Relaxed point defects in PbBi2S4 (R-3m)

Each is one defect in a periodic cell, named by the atoms that it adds and removes. Nearby atoms may have rearranged, and its site needn't be the most stable one. Unless it was free, the lattice is the bulk crystal's, which may come from another functional.

Pb in place of one S atom (Bi14Pb8S27, charge -1, atomic moments summing to 0.7 μB), loosely relaxed in r2SCAN+rVV10:
49
Lattice="-10.1544 3.5176 0 -2.0309 10.5528 0 0 -4.6901 -12.8068" pbc="T T T"
Pb -10.145 -1.167 -12.785
Pb -6.116 -1.185 -12.787
Pb -8.149 2.324 -12.77
Pb -6.075 5.86 -12.769
S -8.148 -0.033 -11.064
S -4.059 0.016 -11.07
S -6.138 3.446 -11.11
S -2.017 3.512 -11.079
S -10.178 3.637 -11.12
S -8.066 7.007 -11.117
S -4.05 7.055 -11.066
Bi -6.125 1.168 -9.215
Bi -2.046 1.168 -9.217
Bi -8.11 4.666 -9.228
Bi -3.982 4.713 -9.175
Bi -6.138 8.199 -9.192
Bi -10.23 1.166 -9.088
Bi -10.236 8.13 -9.095
S -2.098 -1.132 -7.776
S -8.101 2.372 -7.791
S -4.073 2.357 -7.817
S -10.119 5.782 -7.775
S -6.092 5.87 -7.807
S -8.127 9.386 -7.796
Pb -1.956 5.951 -6.973
S -4.082 -0.005 -5.079
S -10.165 3.482 -5.083
S -6.076 3.517 -5.072
S -2.034 3.523 -5.064
S -8.149 7.046 -5.078
S -4.066 7.015 -5.058
S -10.138 10.555 -5.033
Bi -2.027 1.129 -3.653
Bi -8.123 4.678 -3.667
Bi -6.039 1.203 -3.629
Bi -4.075 4.679 -3.601
Bi -10.122 8.178 -3.599
Bi -6.143 8.225 -3.64
Bi -2.034 8.245 -3.588
S -8.123 2.397 -1.852
S -10.175 5.84 -1.857
S -4.056 9.373 -1.86
S -4.041 2.345 -1.816
S -6.112 5.862 -1.826
S -2.031 5.872 -1.819
S -8.089 9.381 -1.828
Pb -2.012 3.521 -0.002
Pb -4.073 7.051 -0.015
Pb -10.135 10.553 -0.017

Bi in place of one Pb atom (Bi33Pb15S64, charge +1), relaxed in r2SCAN+rVV10:
112
Lattice="8.1235 -4.6901 -12.8068 0 9.3802 -12.8068 8.1235 4.6901 12.8068" pbc="T T T"
S 8.12 4.685 -20.563
S 8.129 2.321 -17.848
S 6.077 5.88 -17.848
S 10.185 5.883 -17.849
Bi 8.13 0.014 -16.456
Bi 4.081 7.028 -16.458
Bi 12.177 7.027 -16.456
Bi 6.087 3.509 -16.434
Bi 10.174 3.509 -16.434
Bi 8.131 7.05 -16.434
S 6.093 1.184 -14.605
S 10.154 1.185 -14.605
S 4.067 4.693 -14.606
S 8.124 4.696 -14.603
S 12.18 4.692 -14.605
S 6.098 8.21 -14.606
S 10.149 8.212 -14.604
S 8.124 -2.42 -14.527
S 1.963 8.252 -14.531
S 14.287 8.253 -14.526
Bi 8.123 -4.69 -12.805
Pb 6.083 -1.155 -12.808
Pb 4.062 2.345 -12.808
Pb 8.124 2.35 -12.801
Pb 2.04 5.846 -12.809
Pb 6.096 5.86 -12.801
Pb 10.15 5.86 -12.8
S 8.124 -0.005 -11.013
S 6.092 3.511 -11.005
S 10.156 3.511 -11.006
S 4.063 7.029 -11.014
S 8.124 7.031 -11.005
S 12.185 7.029 -11.013
Bi 8.118 -2.339 -9.161
Bi 6.094 1.175 -9.163
Bi 10.141 1.174 -9.164
Bi 4.062 4.696 -9.164
Bi 8.119 4.69 -9.153
Bi 12.174 4.696 -9.163
Bi 2.032 8.204 -9.161
Bi 6.084 8.201 -9.164
Bi 10.15 8.202 -9.163
Bi 14.205 8.204 -9.16
S 6.088 -1.186 -7.759
S 10.151 -1.187 -7.761
S 4.057 2.34 -7.761
S 12.18 2.34 -7.761
S 2.019 5.861 -7.759
S 14.219 5.86 -7.759
S 4.05 9.379 -7.76
S 8.118 9.375 -7.761
S 12.187 9.379 -7.758
S 8.118 2.339 -7.748
S 6.087 5.858 -7.749
S 10.151 5.859 -7.748
S 4.06 0.001 -5.051
S 6.096 3.522 -5.061
S 10.16 3.523 -5.059
S 14.229 3.519 -5.05
S 8.129 7.042 -5.06
S 10.16 10.567 -5.05
S 8.129 0.005 -5.048
S 12.198 0.001 -5.048
S 2.028 3.52 -5.049
S 4.067 7.04 -5.048
S 12.191 7.04 -5.048
S 6.096 10.568 -5.047
Bi 8.128 4.69 -3.655
Bi 2.043 1.175 -3.648
Bi 6.096 1.179 -3.646
Bi 10.163 1.179 -3.645
Bi 14.215 1.177 -3.647
Bi 4.073 4.685 -3.646
Bi 12.187 4.685 -3.645
Bi 6.106 8.206 -3.645
Bi 10.154 8.206 -3.646
Bi 8.13 11.719 -3.647
S 8.123 2.35 -1.804
S 4.062 2.352 -1.796
S 12.184 2.352 -1.795
S 6.091 5.87 -1.803
S 10.155 5.87 -1.804
S 8.123 9.385 -1.795
Pb 4.081 0 -0.004
Pb 8.124 0 -0.001
Pb 12.165 0 0
Pb 2.041 3.535 -0.001
Pb 6.097 3.52 -0.009
Pb 10.151 3.52 -0.008
Pb 4.062 7.035 -0.001
Pb 8.124 7.03 -0.008
Pb 6.082 10.535 -0.002
S 1.961 1.127 1.718
S 14.287 1.126 1.721
S 8.124 11.801 1.718
S 6.099 1.169 1.796
S 10.149 1.17 1.797
S 4.068 4.688 1.797
S 8.123 4.684 1.794
S 12.18 4.687 1.797
S 6.093 8.195 1.797
S 10.155 8.196 1.797
Bi 8.116 2.33 3.625
Bi 4.07 2.353 3.647
Bi 6.073 5.871 3.625
Bi 10.161 5.872 3.625
Bi 8.117 9.366 3.648
Bi 12.167 2.353 3.65
S 6.063 3.497 5.04
S 10.172 3.499 5.039
S 8.119 7.06 5.039
S 8.128 4.696 7.755

Pb in place of one Bi atom (Bi31Pb17S64, charge -1), relaxed in r2SCAN+rVV10:
112
Lattice="8.1235 -4.6901 -12.8068 0 9.3802 -12.8068 8.1235 4.6901 12.8068" pbc="T T T"
S 8.117 4.681 -20.556
S 8.127 2.352 -17.835
S 6.102 5.864 -17.835
S 10.155 5.863 -17.834
Bi 8.129 -0.003 -16.436
Bi 6.101 3.517 -16.415
Bi 10.158 3.515 -16.415
Bi 4.069 7.032 -16.436
Bi 8.13 7.029 -16.415
Bi 12.191 7.031 -16.436
S 8.122 -2.344 -14.596
S 6.093 1.169 -14.596
S 10.152 1.169 -14.595
S 4.056 4.698 -14.595
S 8.124 4.694 -14.558
S 12.19 4.698 -14.595
S 2.03 8.213 -14.596
S 6.086 8.214 -14.595
S 10.161 8.215 -14.596
S 14.218 8.212 -14.596
Pb 4.064 2.344 -12.788
Pb 12.182 2.343 -12.789
Pb 8.122 2.353 -12.765
Pb 6.101 5.855 -12.765
Pb 10.144 5.856 -12.763
Pb -0.001 9.377 -12.804
Pb 8.123 9.375 -12.788
Pb 12.179 9.38 -12.802
S 8.123 -0.018 -11.008
S 6.057 3.489 -11.039
S 10.188 3.49 -11.038
S 4.053 7.031 -11.008
S 12.194 7.031 -11.008
S 8.123 7.069 -11.04
Bi 8.117 -2.354 -9.161
Bi 2.017 8.208 -9.162
Bi 14.214 8.208 -9.163
Bi 6.11 1.166 -9.137
Bi 10.121 1.167 -9.137
Bi 4.065 4.71 -9.138
Pb 8.117 4.688 -9.082
Bi 12.166 4.71 -9.137
Bi 6.07 8.182 -9.136
Bi 10.162 8.183 -9.136
S 6.079 -1.199 -7.758
S 10.155 -1.198 -7.758
S 4.063 2.34 -7.753
S 12.171 2.34 -7.751
S 2.006 5.857 -7.759
S 14.227 5.858 -7.759
S 4.043 9.385 -7.759
S 8.118 9.36 -7.751
S 12.189 9.386 -7.759
S 8.113 2.183 -7.699
S 5.952 5.93 -7.698
S 10.281 5.933 -7.698
S 6.084 3.513 -5.067
S 10.17 3.513 -5.066
S 8.13 7.053 -5.067
S 4.061 -0.001 -5.047
S 8.129 -0.029 -5.032
S 12.197 -0.001 -5.048
S 2.03 3.516 -5.048
S 14.227 3.516 -5.048
S 4.039 7.054 -5.034
S 12.217 7.054 -5.033
S 6.099 10.564 -5.048
S 10.16 10.564 -5.047
Bi 8.129 4.688 -3.656
Bi 2.036 1.17 -3.639
Bi 6.102 1.17 -3.641
Bi 10.158 1.168 -3.642
Bi 14.223 1.169 -3.64
Bi 4.068 4.69 -3.642
Bi 12.189 4.69 -3.643
Bi 6.096 8.203 -3.642
Bi 10.162 8.203 -3.642
Bi 8.131 11.725 -3.639
S 4.06 2.349 -1.798
S 12.187 2.348 -1.8
S 8.124 2.363 -1.833
S 6.102 5.861 -1.832
S 10.143 5.86 -1.834
S 8.123 9.385 -1.799
Pb 4.069 0.001 0.005
Pb 2.035 3.52 0.005
Pb 6.1 3.518 0
Pb 10.15 3.519 0.001
Pb 14.21 3.52 0.005
Pb 8.123 7.023 -0.002
Pb 6.09 10.542 0.005
Pb 10.155 10.544 0.005
S 2.028 1.162 1.791
S 6.092 1.183 1.775
S 10.153 1.183 1.774
S 14.219 1.163 1.791
S 4.078 4.672 1.775
S 8.123 4.68 1.8
S 12.166 4.672 1.774
S 6.109 8.188 1.775
S 10.135 8.19 1.775
S 8.123 11.718 1.791
Bi 4.059 2.344 3.628
Bi 8.115 2.328 3.634
Bi 12.174 2.346 3.627
Bi 6.074 5.867 3.633
Bi 10.158 5.867 3.633
Bi 8.115 9.373 3.627
S 6.088 3.51 5.037
S 10.146 3.509 5.036
S 8.117 7.024 5.036
S 8.13 4.694 7.756
